Relaxed structures from a DFT study of these cases:
- an O dangling bond (backed by two Hf) with added H near the interface of amorphous HfO2 on monolayer WSe2
- an O dangling bond (backed by two Hf) near the interface of amorphous HfO2 on monolayer WSe2

They can include metastable forms and reference structures, such as a clean host or a free molecule. Learned potentials proposed many of the starting structures, and made any amorphous part.

A periodic cell (H7Hf50O104Se32W16, charge -1), relaxed in r2SCAN+rVV10:
209
Lattice="13.1978 0 0 0 11.4296 0 0 0 20.1295" pbc="T T T"
Se 8.678 0.678 1.546
Se 6.993 3.529 1.53
Se 10.344 3.525 1.544
Se 8.668 6.417 1.527
Se 2.041 0.664 1.617
Se 5.337 0.697 1.605
Se 11.976 0.679 1.585
Se 0.408 3.526 1.574
Se 3.667 3.504 1.595
Se 2.046 6.396 1.569
Se 5.307 6.402 1.559
Se 11.978 6.39 1.56
Se 0.41 9.252 1.585
Se 3.67 9.295 1.612
Se 7.023 9.281 1.563
Se 10.332 9.265 1.562
W 5.356 2.609 3.246
W 8.672 2.592 3.195
W 11.956 2.583 3.248
W 0.398 5.437 3.238
W 3.674 5.428 3.227
W 7.009 5.448 3.176
W 10.317 5.439 3.199
W 5.349 8.328 3.209
W 8.671 8.316 3.212
W 11.958 8.29 3.238
W 7.029 11.179 3.231
W 10.317 11.164 3.239
W 2.033 2.569 3.273
W 2.051 8.297 3.26
W 0.401 11.145 3.28
W 3.699 11.168 3.29
Se 5.354 6.399 4.825
Se 8.654 6.391 4.843
Se 5.395 0.714 4.93
Se 8.672 0.707 4.894
Se 11.945 0.685 4.929
Se 0.384 3.548 4.925
Se 3.684 3.539 4.911
Se 7.046 3.567 4.851
Se 10.293 3.552 4.884
Se 2.034 6.385 4.9
Se 11.939 6.384 4.904
Se 0.396 9.23 4.932
Se 3.718 9.24 4.928
Se 7.014 9.259 4.88
Se 10.306 9.251 4.903
Se 2.043 0.671 4.958
H 5.789 6.673 7.047
H 2.792 5.664 7.227
O 5.459 3.418 7.257
H 8.497 7.004 7.322
H 0.371 0.348 7.547
O 3.527 6.077 7.699
O 0.131 10.85 7.718
O 0.949 2.079 7.762
O 10.993 2.485 7.822
O 6.121 6.306 7.881
O 8.405 7.699 7.988
Hf 5.964 1.708 8.094
O 2.83 9.373 8.186
O 4.024 0.948 8.271
O 7.971 1.336 8.446
O 13.114 5.039 8.481
O 1.048 7.667 8.546
Hf 12.699 3.164 8.622
Hf 5.002 4.694 8.722
O 11.941 8.631 8.911
O 6.029 11.122 8.942
O 10.688 6.38 9.022
Hf 2.398 1.881 9.082
O 3.176 3.784 9.127
Hf 2.995 7.51 9.129
Hf 0.655 9.644 9.126
Hf 10.013 8.246 9.31
O 5.007 8.506 9.337
Hf 4.072 10.467 9.288
Hf 9.936 2 9.353
Hf 6.835 7.46 9.477
O 8.785 3.729 9.594
Hf 12.742 6.687 9.564
O 5.815 2.887 9.7
O 9.876 11.189 9.711
O 8.111 9.177 9.841
O 2.095 11.39 9.8
Hf 7.814 11.206 9.877
O 0.848 2.906 10.23
O 6.5 5.461 10.163
O 4.08 6.01 10.215
O 11.749 1.323 10.283
O 11.316 3.634 10.318
Hf 9.933 5.17 10.597
O 1.646 6.24 10.602
O 2.261 9.033 10.613
O 8.797 7.01 10.717
O 13.056 10.57 10.937
Hf 7.313 3.305 11.014
Hf 2.371 4.356 11.001
O 8.395 1.433 11.079
O 3.187 2.096 11.114
O 13.13 8.022 11.19
O 10.49 8.962 11.216
O 11.579 6.067 11.391
O 4.276 10.75 11.354
Hf 11.16 11.09 11.357
O 6.393 7.818 11.57
O 7.067 10.478 11.681
Hf 12.647 2.631 11.817
Hf 1.704 11.001 11.844
Hf 5.229 6.042 11.902
O 8.867 4.324 12.111
Hf 1.726 7.737 12.136
Hf 8.44 8.721 12.071
O 6.291 1.882 12.276
Hf 4.386 1.276 12.43
O 0.878 4.231 12.37
O 3.753 4.666 12.399
O 3.827 7.788 12.416
O 6.348 4.423 12.495
Hf 5.268 9.341 12.603
O 0.764 1.237 12.66
Hf 11.7 7.654 12.666
O 11.26 1.226 12.75
O 9.373 10.649 12.872
Hf 7.641 0.497 13.124
O 1.369 9.492 13.171
O 11.784 3.705 13.331
O 2.95 0.159 13.37
O 9.725 8.018 13.493
O 0.446 7.074 13.589
O 5.604 11.277 13.613
O 7.122 8.9 13.697
O 11.903 9.514 13.675
O 8.553 2.228 13.782
Hf 7.844 4.202 13.929
O 3.7 2.465 13.986
Hf 0.037 5.044 14.133
O 7.955 6.198 14.11
O 11.441 6.189 14.148
O 5.207 6.278 14.054
Hf 10.531 2.406 14.255
Hf 1.887 1.536 14.497
Hf 4.263 4.346 14.463
O 2.651 5.578 14.622
O 4.765 8.973 14.623
O 0.691 3.132 14.819
Hf 10.219 10.052 14.806
O 6.23 3.84 15.05
O 9.61 4.247 15.115
Hf 9.74 6.49 15.145
Hf 6.606 7.513 15.104
Hf 0.34 9.422 15.081
O 7.728 11.284 15.092
O 10.209 0.672 15.304
Hf 3.469 7.26 15.319
O 1.229 11.245 15.47
Hf 5.609 10.718 15.555
O 2.036 8.578 15.81
O 10.204 8.344 15.922
O 11.94 10.351 16.009
O 11.522 2.597 16.099
O 13.147 5.193 16.153
O 7.984 6.927 16.428
O 5.177 7.034 16.419
O 2.26 2.099 16.478
O 4.233 3.961 16.537
O 6.092 1.097 16.594
O 6.626 9.324 16.593
O 8.15 2.837 16.84
O 3.998 11.085 16.802
Hf 8.313 0.757 16.911
Hf 0.292 3.223 16.899
O 12.859 8.045 16.852
Hf 11.414 0.59 17.144
Hf 6.226 3.411 17.07
O 10.187 5.814 17.07
O 2.919 6.58 17.138
O 9.639 10.59 17.118
Hf 10.11 3.711 17.263
Hf 1.966 0.217 17.445
O 0.084 1.215 17.643
Hf 10.811 8.903 17.79
Hf 12.37 6.122 17.907
Hf 1.676 8.029 17.889
O 9.97 1.671 18.002
O 6.566 5.154 17.955
Hf 3.281 3.283 18.222
O 11.905 4.098 18.174
Hf 4.709 6.448 18.309
Hf 8.211 6.438 18.302
O 1.392 9.992 18.326
Hf 5.096 0.52 18.392
O 1.436 3.836 18.355
O 7.337 0.023 18.513
Hf 7.051 9.404 18.546
O 8.865 8.414 18.592
O 5.355 2.538 18.658
O 11.761 10.536 18.698
O 3.159 1.198 18.804
O 9.037 4.566 18.936
O 0.721 6.703 18.941
O 11.191 7.361 18.916
O 6.486 7.467 18.945
H 12.715 10.415 18.878
O 3.582 8.101 18.976
O 3.954 4.891 19.168
H 4.092 8.937 19.157
O 5.253 10.112 19.176
H 8.473 3.985 19.464

A periodic cell (H7Hf50O104Se32W16, net moment 1 μB), relaxed in r2SCAN+rVV10:
209
Lattice="13.1978 0 0 0 11.4296 0 0 0 20.1295" pbc="T T T"
Se 8.664 0.669 1.535
Se 6.986 3.52 1.523
Se 10.334 3.518 1.541
Se 8.654 6.411 1.522
Se 2.035 0.658 1.605
Se 5.329 0.687 1.606
Se 11.965 0.664 1.578
Se 0.397 3.518 1.565
Se 3.663 3.493 1.585
Se 2.044 6.389 1.553
Se 5.299 6.391 1.56
Se 11.968 6.377 1.552
Se 0.399 9.245 1.575
Se 3.664 9.28 1.603
Se 7.016 9.27 1.558
Se 10.32 9.256 1.558
W 5.35 2.61 3.243
W 8.664 2.579 3.191
W 11.95 2.565 3.242
W 0.407 5.438 3.226
W 3.659 5.405 3.222
W 7.002 5.433 3.175
W 10.297 5.438 3.194
W 5.346 8.326 3.205
W 8.662 8.304 3.21
W 11.951 8.272 3.23
W 7.022 11.165 3.227
W 10.296 11.161 3.232
W 2.018 2.563 3.265
W 2.031 8.287 3.252
W 0.404 11.141 3.273
W 3.685 11.149 3.283
Se 5.341 6.387 4.817
Se 8.642 6.382 4.847
Se 5.382 0.701 4.917
Se 8.66 0.698 4.894
Se 11.936 0.671 4.924
Se 0.375 3.542 4.915
Se 3.677 3.526 4.912
Se 10.286 3.544 4.877
Se 7.038 3.556 4.854
Se 2.029 6.38 4.901
Se 11.934 6.37 4.895
Se 0.384 9.223 4.927
Se 3.704 9.227 4.923
Se 7.007 9.249 4.883
Se 10.301 9.243 4.895
Se 2.036 0.666 4.954
H 5.723 6.73 7.068
O 5.459 3.425 7.248
H 2.72 5.595 7.361
H 8.5 6.969 7.352
H 0.372 0.352 7.552
O 3.499 6.068 7.687
O 0.136 10.847 7.692
O 0.942 2.088 7.752
O 10.99 2.491 7.814
O 6.087 6.334 7.872
O 8.402 7.691 7.988
Hf 5.956 1.721 8.113
O 2.835 9.376 8.17
O 4.016 0.957 8.26
O 7.964 1.344 8.441
O 13.114 5.048 8.463
O 1.044 7.676 8.54
Hf 12.693 3.175 8.625
Hf 4.994 4.707 8.717
O 11.937 8.638 8.905
O 6.022 11.133 8.943
O 10.686 6.385 9.019
Hf 2.391 1.889 9.079
O 3.168 3.792 9.116
Hf 2.992 7.521 9.131
Hf 0.646 9.65 9.123
Hf 10.009 8.251 9.315
O 4.999 8.513 9.337
Hf 4.064 10.475 9.284
Hf 9.934 2.007 9.352
Hf 6.828 7.47 9.479
O 8.784 3.738 9.59
Hf 12.739 6.692 9.56
O 5.804 2.904 9.703
O 9.874 11.197 9.708
O 8.107 9.183 9.832
O 2.087 11.396 9.789
Hf 7.812 11.211 9.875
O 6.496 5.474 10.148
O 0.844 2.915 10.227
O 4.071 6.009 10.213
O 11.744 1.334 10.284
O 11.316 3.645 10.313
Hf 9.931 5.178 10.598
O 1.64 6.246 10.596
O 2.26 9.038 10.601
O 8.796 7.018 10.72
O 13.055 10.58 10.931
Hf 7.315 3.313 11.012
Hf 2.368 4.363 11
O 8.393 1.441 11.073
O 3.181 2.1 11.107
O 13.126 8.031 11.184
O 10.487 8.97 11.216
O 11.578 6.076 11.388
O 4.263 10.759 11.351
Hf 11.158 11.098 11.357
O 6.388 7.825 11.566
O 7.064 10.484 11.677
Hf 12.645 2.641 11.819
Hf 1.705 11.017 11.838
Hf 5.224 6.047 11.898
O 8.869 4.324 12.11
Hf 1.72 7.747 12.131
Hf 8.437 8.728 12.072
O 6.29 1.892 12.273
Hf 4.384 1.288 12.428
O 0.877 4.241 12.371
O 3.753 4.668 12.399
O 3.821 7.793 12.407
O 6.353 4.437 12.487
Hf 5.26 9.348 12.595
O 0.763 1.248 12.66
Hf 11.697 7.66 12.664
O 11.259 1.233 12.752
O 9.369 10.656 12.872
Hf 7.639 0.504 13.122
O 1.37 9.505 13.164
O 11.787 3.711 13.339
O 2.948 0.171 13.369
O 9.723 8.028 13.497
O 0.444 7.089 13.59
O 5.6 11.286 13.605
O 7.113 8.907 13.694
O 11.901 9.525 13.669
O 8.552 2.232 13.784
Hf 7.841 4.206 13.926
O 3.697 2.474 13.988
O 5.199 6.283 14.048
Hf 0.041 5.053 14.14
O 7.954 6.203 14.106
O 11.441 6.197 14.149
Hf 10.53 2.41 14.257
Hf 1.886 1.545 14.497
Hf 4.254 4.356 14.463
O 2.639 5.588 14.62
O 4.754 8.981 14.615
O 0.694 3.143 14.829
Hf 10.22 10.053 14.802
O 6.223 3.844 15.045
O 9.608 4.253 15.12
Hf 9.738 6.495 15.143
Hf 6.598 7.514 15.093
Hf 0.341 9.435 15.069
O 7.721 11.288 15.091
O 10.2 0.675 15.311
Hf 3.459 7.27 15.317
Hf 5.603 10.724 15.543
O 1.23 11.252 15.471
O 2.023 8.584 15.818
O 10.203 8.347 15.924
O 11.941 10.354 16.007
O 11.521 2.599 16.104
O 13.142 5.2 16.164
O 7.975 6.934 16.421
O 5.167 7.038 16.412
O 2.261 2.103 16.486
O 4.228 3.977 16.542
O 6.087 1.104 16.59
O 6.614 9.324 16.582
O 8.149 2.839 16.844
O 3.997 11.084 16.803
Hf 8.313 0.758 16.905
Hf 0.287 3.228 16.907
O 12.846 8.045 16.875
Hf 11.411 0.59 17.146
Hf 6.22 3.403 17.06
O 10.175 5.823 17.081
O 2.909 6.584 17.138
O 9.639 10.59 17.128
Hf 10.107 3.713 17.263
Hf 1.961 0.217 17.446
O 0.083 1.215 17.647
Hf 10.81 8.902 17.791
Hf 12.363 6.127 17.918
Hf 1.666 8.03 17.894
O 9.968 1.674 18.007
O 6.56 5.149 17.951
Hf 3.276 3.279 18.218
O 11.897 4.103 18.184
Hf 4.701 6.436 18.296
Hf 8.204 6.434 18.287
O 1.394 9.994 18.343
Hf 5.094 0.517 18.383
O 1.43 3.826 18.374
O 7.33 0.018 18.506
Hf 7.044 9.397 18.525
O 8.856 8.41 18.6
O 5.349 2.534 18.659
O 11.766 10.532 18.701
O 3.156 1.194 18.811
O 9.027 4.563 18.944
O 11.186 7.367 18.939
O 6.474 7.462 18.945
H 12.726 10.407 18.857
O 0.715 6.707 18.962
O 3.58 8.091 18.987
O 3.946 4.887 19.182
H 4.095 8.926 19.154
O 5.256 10.114 19.195
H 8.429 3.973 19.421

A periodic cell (H7Hf50O104Se32W16, charge -1), relaxed in HSE06+D3(BJ):
209
Lattice="13.1978 0 0 0 11.4296 0 0 0 20.1295" pbc="T T T"
Se 6.984 3.536 1.542
Se 8.657 6.42 1.543
Se 2.033 0.669 1.621
Se 5.326 0.702 1.614
Se 8.667 0.682 1.553
Se 11.966 0.682 1.588
Se 0.399 3.531 1.58
Se 3.66 3.513 1.602
Se 10.333 3.53 1.553
Se 2.037 6.401 1.579
Se 5.299 6.406 1.573
Se 11.967 6.395 1.568
Se 0.403 9.256 1.594
Se 3.661 9.298 1.62
Se 7.012 9.283 1.576
Se 10.32 9.268 1.571
W 5.346 2.615 3.238
W 8.661 2.596 3.189
W 11.947 2.586 3.239
W 0.388 5.441 3.231
W 3.666 5.433 3.224
W 10.307 5.443 3.195
W 6.999 5.452 3.176
W 5.338 8.332 3.207
W 8.66 8.319 3.208
W 11.949 8.294 3.231
W 7.018 11.183 3.224
W 10.306 11.168 3.229
W 2.026 2.574 3.262
W 2.043 8.302 3.255
W 0.392 11.151 3.268
W 3.687 11.172 3.282
Se 7.035 3.568 4.835
Se 5.345 6.406 4.812
Se 8.646 6.394 4.829
Se 2.032 0.678 4.932
Se 5.383 0.718 4.903
Se 8.662 0.71 4.871
Se 11.935 0.688 4.904
Se 3.675 3.542 4.889
Se 0.377 3.551 4.899
Se 10.284 3.554 4.863
Se 2.024 6.387 4.881
Se 11.93 6.388 4.882
Se 0.386 9.236 4.909
Se 3.707 9.247 4.908
Se 7.004 9.265 4.861
Se 10.298 9.257 4.88
H 5.798 6.654 7.044
H 2.813 5.712 7.171
O 5.44 3.417 7.258
H 8.488 7.022 7.317
H 0.365 0.343 7.552
O 3.525 6.09 7.696
O 0.135 10.846 7.714
O 0.942 2.085 7.77
O 10.985 2.49 7.825
O 6.122 6.301 7.881
O 8.396 7.707 7.987
Hf 5.949 1.715 8.094
O 2.814 9.376 8.2
O 4.014 0.951 8.281
O 7.955 1.334 8.442
O 13.093 5.044 8.478
Hf 12.689 3.172 8.618
O 1.039 7.667 8.556
Hf 4.988 4.698 8.722
O 11.93 8.62 8.914
O 6.019 11.131 8.937
O 10.673 6.378 9.021
Hf 2.388 1.887 9.089
O 3.163 3.79 9.138
Hf 2.989 7.513 9.127
Hf 0.646 9.639 9.123
Hf 9.919 2.004 9.345
Hf 9.999 8.239 9.315
O 4.996 8.512 9.325
Hf 4.065 10.47 9.291
Hf 6.821 7.465 9.477
O 8.771 3.725 9.6
Hf 12.73 6.686 9.565
O 5.813 2.899 9.693
O 9.858 11.198 9.71
O 8.102 9.179 9.84
O 2.095 11.396 9.82
Hf 7.801 11.208 9.873
O 0.831 2.905 10.229
O 6.482 5.47 10.17
O 4.079 6.026 10.206
O 11.721 1.326 10.29
O 11.303 3.635 10.313
Hf 9.922 5.169 10.589
O 1.643 6.232 10.61
O 2.244 9.034 10.622
O 8.79 7.018 10.712
O 13.033 10.57 10.928
Hf 7.3 3.303 11.02
Hf 2.358 4.342 11.014
O 8.376 1.432 11.071
O 3.182 2.121 11.117
O 13.121 8.013 11.194
O 10.477 8.97 11.219
O 4.296 10.748 11.348
O 11.557 6.075 11.381
Hf 11.138 11.096 11.353
O 6.382 7.826 11.563
O 7.077 10.477 11.687
Hf 12.63 2.617 11.814
Hf 1.668 10.983 11.849
Hf 5.219 6.049 11.902
O 8.84 4.338 12.099
Hf 1.718 7.726 12.133
Hf 8.439 8.728 12.074
O 6.279 1.873 12.272
Hf 4.375 1.267 12.419
O 0.862 4.208 12.375
O 3.744 4.684 12.4
O 3.822 7.793 12.425
O 6.329 4.419 12.505
Hf 5.269 9.34 12.609
O 0.743 1.224 12.661
Hf 11.697 7.646 12.669
O 11.252 1.217 12.754
O 9.37 10.648 12.885
Hf 7.632 0.499 13.125
O 1.357 9.473 13.18
O 2.93 0.164 13.344
O 11.758 3.691 13.318
O 9.724 8.032 13.505
O 0.443 7.018 13.557
O 5.591 11.274 13.613
O 7.117 8.897 13.69
O 11.916 9.485 13.699
O 8.55 2.234 13.764
Hf 7.844 4.21 13.924
O 3.693 2.463 13.974
Hf 13.196 5.02 14.122
O 7.959 6.199 14.127
O 11.423 6.185 14.14
O 5.221 6.286 14.054
Hf 10.518 2.396 14.26
Hf 1.879 1.543 14.486
Hf 4.288 4.338 14.454
O 4.778 8.973 14.631
O 2.702 5.568 14.651
O 0.663 3.116 14.82
Hf 10.241 10.038 14.806
O 6.247 3.838 15.06
O 9.601 4.238 15.114
Hf 6.607 7.522 15.109
Hf 0.352 9.429 15.098
O 7.7 11.307 15.094
Hf 9.734 6.491 15.156
O 10.198 0.663 15.304
Hf 3.487 7.256 15.325
O 1.245 11.249 15.469
Hf 5.608 10.729 15.56
O 2.042 8.567 15.808
O 10.23 8.337 15.933
O 11.948 10.365 16.003
O 11.503 2.59 16.106
O 13.132 5.184 16.141
O 5.189 7.03 16.425
O 7.993 6.962 16.431
O 2.251 2.099 16.466
O 4.25 3.937 16.53
O 6.096 1.096 16.615
O 6.616 9.34 16.604
O 4.006 11.099 16.812
Hf 8.308 0.752 16.917
O 8.152 2.827 16.853
Hf 0.281 3.221 16.9
O 12.879 8.047 16.851
Hf 11.408 0.586 17.143
Hf 6.231 3.412 17.079
O 10.159 5.799 17.072
O 9.641 10.586 17.11
O 2.938 6.601 17.151
Hf 10.103 3.702 17.279
Hf 1.968 0.23 17.441
O 0.078 1.216 17.633
Hf 10.787 8.905 17.805
O 6.578 5.161 17.947
Hf 12.377 6.131 17.895
Hf 1.681 8.036 17.89
O 9.966 1.662 18.005
Hf 3.285 3.289 18.215
O 11.903 4.106 18.165
O 1.439 3.829 18.342
Hf 8.212 6.44 18.299
Hf 4.714 6.456 18.317
O 1.392 10 18.308
Hf 5.099 0.524 18.402
O 7.341 0.014 18.521
O 8.858 8.421 18.61
Hf 7.037 9.403 18.559
O 5.356 2.539 18.662
O 11.766 10.53 18.693
O 3.162 1.21 18.798
H 12.721 10.404 18.844
O 0.718 6.71 18.932
O 11.183 7.351 18.9
O 9.032 4.571 18.951
O 6.492 7.462 18.957
O 3.585 8.104 18.994
O 3.968 4.889 19.16
H 4.091 8.934 19.175
O 5.254 10.119 19.191
H 8.475 4.003 19.489

A periodic cell (H7Hf50O104Se32W16, net moment 1 μB), relaxed in HSE06+D3(BJ):
209
Lattice="13.1978 0 0 0 11.4296 0 0 0 20.1295" pbc="T T T"
Se 8.674 0.694 1.543
Se 6.996 3.545 1.537
Se 8.665 6.431 1.539
Se 2.049 0.682 1.609
Se 5.34 0.711 1.616
Se 11.977 0.688 1.582
Se 0.411 3.542 1.573
Se 3.676 3.522 1.595
Se 10.345 3.543 1.551
Se 2.055 6.412 1.563
Se 5.312 6.414 1.575
Se 11.978 6.402 1.56
Se 0.414 9.268 1.586
Se 3.676 9.303 1.61
Se 7.026 9.29 1.571
Se 10.33 9.278 1.567
W 5.36 2.633 3.238
W 8.674 2.604 3.187
W 11.962 2.588 3.234
W 3.672 5.433 3.221
W 0.418 5.462 3.222
W 7.013 5.456 3.176
W 10.31 5.461 3.191
W 2.047 8.309 3.248
W 5.354 8.348 3.203
W 8.673 8.326 3.208
W 11.962 8.296 3.223
W 7.033 11.187 3.221
W 10.308 11.184 3.224
W 2.034 2.586 3.257
W 0.416 11.167 3.263
W 3.695 11.172 3.276
Se 7.047 3.577 4.841
Se 5.353 6.413 4.805
Se 8.655 6.405 4.832
Se 2.047 0.691 4.932
Se 5.391 0.723 4.893
Se 8.671 0.721 4.873
Se 11.948 0.694 4.9
Se 3.688 3.55 4.893
Se 0.39 3.564 4.892
Se 10.299 3.566 4.859
Se 2.041 6.402 4.885
Se 11.947 6.395 4.876
Se 0.397 9.248 4.904
Se 3.715 9.252 4.905
Se 7.017 9.274 4.864
Se 10.313 9.268 4.875
H 5.74 6.695 7.059
O 5.447 3.416 7.251
H 2.725 5.6 7.343
H 8.494 6.977 7.35
H 0.365 0.337 7.56
O 3.495 6.066 7.684
O 0.139 10.834 7.691
O 0.935 2.086 7.761
O 10.982 2.487 7.817
O 6.088 6.319 7.874
O 8.394 7.69 7.987
Hf 5.943 1.719 8.115
O 2.82 9.371 8.183
O 4.007 0.951 8.271
O 7.95 1.332 8.437
O 13.094 5.044 8.459
O 1.036 7.667 8.55
Hf 12.684 3.174 8.621
Hf 4.982 4.702 8.721
O 11.926 8.618 8.909
O 6.012 11.133 8.94
O 10.672 6.375 9.017
Hf 2.381 1.885 9.086
O 3.157 3.789 9.126
Hf 2.986 7.515 9.127
Hf 0.638 9.636 9.121
Hf 9.918 2.002 9.345
Hf 9.996 8.235 9.32
O 4.988 8.509 9.325
Hf 4.057 10.469 9.288
Hf 6.815 7.467 9.48
O 8.771 3.724 9.597
Hf 12.728 6.683 9.561
O 5.803 2.907 9.699
O 9.856 11.199 9.709
O 8.1 9.177 9.832
O 2.088 11.392 9.809
Hf 7.799 11.205 9.872
O 0.828 2.906 10.226
O 6.479 5.476 10.157
O 4.069 6.015 10.207
O 11.717 1.329 10.291
O 11.305 3.639 10.308
Hf 9.921 5.169 10.59
O 1.636 6.23 10.604
O 2.246 9.029 10.608
O 8.791 7.018 10.716
O 13.034 10.572 10.924
Hf 7.303 3.302 11.021
Hf 2.357 4.342 11.014
O 8.375 1.431 11.067
O 3.177 2.115 11.11
O 13.119 8.016 11.187
O 10.475 8.97 11.219
O 4.282 10.748 11.346
O 11.558 6.076 11.378
Hf 11.137 11.096 11.353
O 6.378 7.825 11.559
O 7.076 10.476 11.684
Hf 12.63 2.619 11.817
Hf 1.671 10.991 11.844
Hf 5.215 6.046 11.9
O 8.843 4.331 12.099
Hf 1.714 7.727 12.128
Hf 8.437 8.728 12.076
O 6.279 1.875 12.271
Hf 4.373 1.271 12.419
O 0.863 4.208 12.377
O 3.743 4.679 12.401
O 3.817 7.79 12.418
O 6.334 4.424 12.498
Hf 5.262 9.34 12.603
O 0.744 1.227 12.661
Hf 11.696 7.646 12.667
O 11.252 1.216 12.757
O 9.368 10.647 12.885
Hf 7.631 0.498 13.123
O 1.358 9.479 13.173
O 2.929 0.168 13.346
O 11.762 3.689 13.325
O 9.723 8.033 13.508
O 0.442 7.024 13.557
O 5.588 11.274 13.605
O 7.111 8.896 13.687
O 11.915 9.488 13.693
O 8.55 2.231 13.766
Hf 7.843 4.207 13.923
O 3.691 2.464 13.976
O 5.215 6.284 14.049
Hf 0.003 5.022 14.129
O 7.959 6.197 14.123
O 11.425 6.185 14.141
Hf 10.518 2.393 14.262
Hf 1.879 1.545 14.487
Hf 4.281 4.341 14.454
O 4.769 8.973 14.625
O 2.693 5.57 14.651
O 0.666 3.12 14.829
Hf 10.241 10.034 14.803
O 6.242 3.835 15.056
O 9.6 4.237 15.118
Hf 6.601 7.517 15.099
Hf 0.353 9.436 15.086
O 7.695 11.302 15.092
Hf 9.734 6.49 15.153
O 10.191 0.661 15.312
Hf 3.478 7.259 15.324
Hf 5.604 10.728 15.549
O 1.246 11.249 15.47
O 2.028 8.564 15.814
O 10.229 8.335 15.933
O 11.95 10.361 16.002
O 11.504 2.587 16.112
O 13.129 5.185 16.152
O 5.181 7.027 16.419
O 7.987 6.963 16.425
O 2.254 2.097 16.475
O 4.247 3.945 16.535
O 6.095 1.097 16.61
O 6.607 9.334 16.594
O 4.006 11.092 16.813
Hf 8.311 0.747 16.911
O 8.152 2.824 16.859
Hf 0.278 3.221 16.908
O 12.865 8.044 16.876
Hf 11.407 0.581 17.146
Hf 6.228 3.402 17.07
O 10.151 5.801 17.081
O 9.643 10.58 17.12
O 2.931 6.601 17.153
Hf 10.102 3.698 17.279
Hf 1.966 0.226 17.443
O 0.078 1.211 17.638
Hf 10.794 8.898 17.803
O 6.576 5.152 17.945
Hf 12.372 6.13 17.907
Hf 1.673 8.032 17.895
O 9.967 1.659 18.012
Hf 3.283 3.28 18.211
O 11.898 4.105 18.177
Hf 4.71 6.442 18.306
Hf 8.21 6.433 18.283
O 1.397 9.996 18.325
Hf 5.101 0.516 18.392
O 1.436 3.814 18.361
O 7.338 0.004 18.514
Hf 7.035 9.393 18.537
O 8.853 8.413 18.616
O 5.353 2.531 18.663
O 11.773 10.521 18.698
O 3.162 1.202 18.805
H 12.732 10.392 18.826
O 11.178 7.349 18.922
O 9.025 4.565 18.961
O 0.714 6.708 18.952
O 6.484 7.455 18.958
O 3.585 8.089 19.01
O 3.964 4.882 19.173
H 4.096 8.92 19.173
O 5.262 10.118 19.21
H 8.428 3.988 19.444
